Relaxed structures: NaHgBiF6

In NaHgBiF6, every Na atom was replaced by Li, K, Ag or Cs. Each began in the structure of NaHgBiF6, and the atoms and the lattice relaxed within its symmetry.

NaHgBiF6 (P3), relaxed in vdW-DF3-opt1 (Quantum ESPRESSO):
{"group": "P3", "cell": {"a": 6.065, "c": 3.682}, "sites": [["Bi", "1b", "1/3", "2/3", 0.3145], ["F", "3d", 0.0876, 0.3932, 0.8055], ["F", "3d", 0.3749, 0.3004, 0.3022], ["Hg", "1c", "2/3", "1/3", 0.7986], ["Na", "1a", 0, 0, 0.0051]]}

LiHgBiF6 (P3), relaxed in vdW-DF3-opt1 (Quantum ESPRESSO):
{"group": "P3", "cell": {"a": 5.789, "c": 3.779}, "sites": [["Bi", "1b", "1/3", "2/3", 0.3071], ["F", "3d", 0.0893, 0.3761, 0.8093], ["F", "3d", 0.357, 0.2779, 0.2908], ["Hg", "1c", "2/3", "1/3", 0.7899], ["Li", "1a", 0, 0, 0.0439]]}

KHgBiF6 (P-6), relaxed in vdW-DF3-opt1 (Quantum ESPRESSO):
{"group": "P-6", "cell": {"a": 6.408, "c": 3.543}, "sites": [["Bi", "1c", "1/3", "2/3", 0], ["F", "3j", 0.4295, 0.352, 0], ["F", "3k", 0.1116, 0.3829, 0.5], ["Hg", "1f", "2/3", "1/3", 0.5], ["K", "1a", 0, 0, 0]]}

KHgBiF6 (P-6), relaxed in r2SCAN (our DFT code):
{"group": "P-6", "cell": {"a": 6.424, "c": 3.55}, "sites": [["Bi", "1c", "1/3", "2/3", 0], ["F", "3j", 0.4314, 0.3536, 0], ["F", "3k", 0.112, 0.3854, 0.5], ["Hg", "1f", "2/3", "1/3", 0.5], ["K", "1a", 0, 0, 0]]}

AgHgBiF6 (P3), relaxed in vdW-DF3-opt1 (Quantum ESPRESSO):
{"group": "P3", "cell": {"a": 6.229, "c": 3.621}, "sites": [["Ag", "1a", 0, 0, 0.055], ["Bi", "1b", "1/3", "2/3", 0.305], ["F", "3d", 0.0932, 0.3973, 0.7979], ["F", "3d", 0.3948, 0.3184, 0.2977], ["Hg", "1c", "2/3", "1/3", 0.7944]]}

AgHgBiF6 (P3), relaxed in r2SCAN (our DFT code):
{"group": "P3", "cell": {"a": 6.233, "c": 3.631}, "sites": [["Ag", "1a", 0, 0, 0.0587], ["Bi", "1b", "1/3", "2/3", 0.3118], ["F", "3d", 0.0928, 0.3983, 0.7958], ["F", "3d", 0.3975, 0.3205, 0.2966], ["Hg", "1c", "2/3", "1/3", 0.7935]]}

CsHgBiF6 (P3), relaxed in vdW-DF3-opt1 (Quantum ESPRESSO):
{"group": "P3", "cell": {"a": 6.742, "c": 3.555}, "sites": [["Bi", "1b", "1/3", "2/3", 0.2799], ["Cs", "1a", 0, 0, 0.2672], ["F", "3d", 0.1383, 0.4008, 0.7691], ["F", "3d", 0.4621, 0.3842, 0.2717], ["Hg", "1c", "2/3", "1/3", 0.7716]]}

CsHgBiF6 (P3), relaxed in r2SCAN (our DFT code):
{"group": "P3", "cell": {"a": 6.784, "c": 3.584}, "sites": [["Bi", "1b", "1/3", "2/3", 0.318], ["Cs", "1a", 0, 0, 0.2497], ["F", "3d", 0.1415, 0.4018, 0.7589], ["F", "3d", 0.4677, 0.3883, 0.2744], ["Hg", "1c", "2/3", "1/3", 0.7737]]}
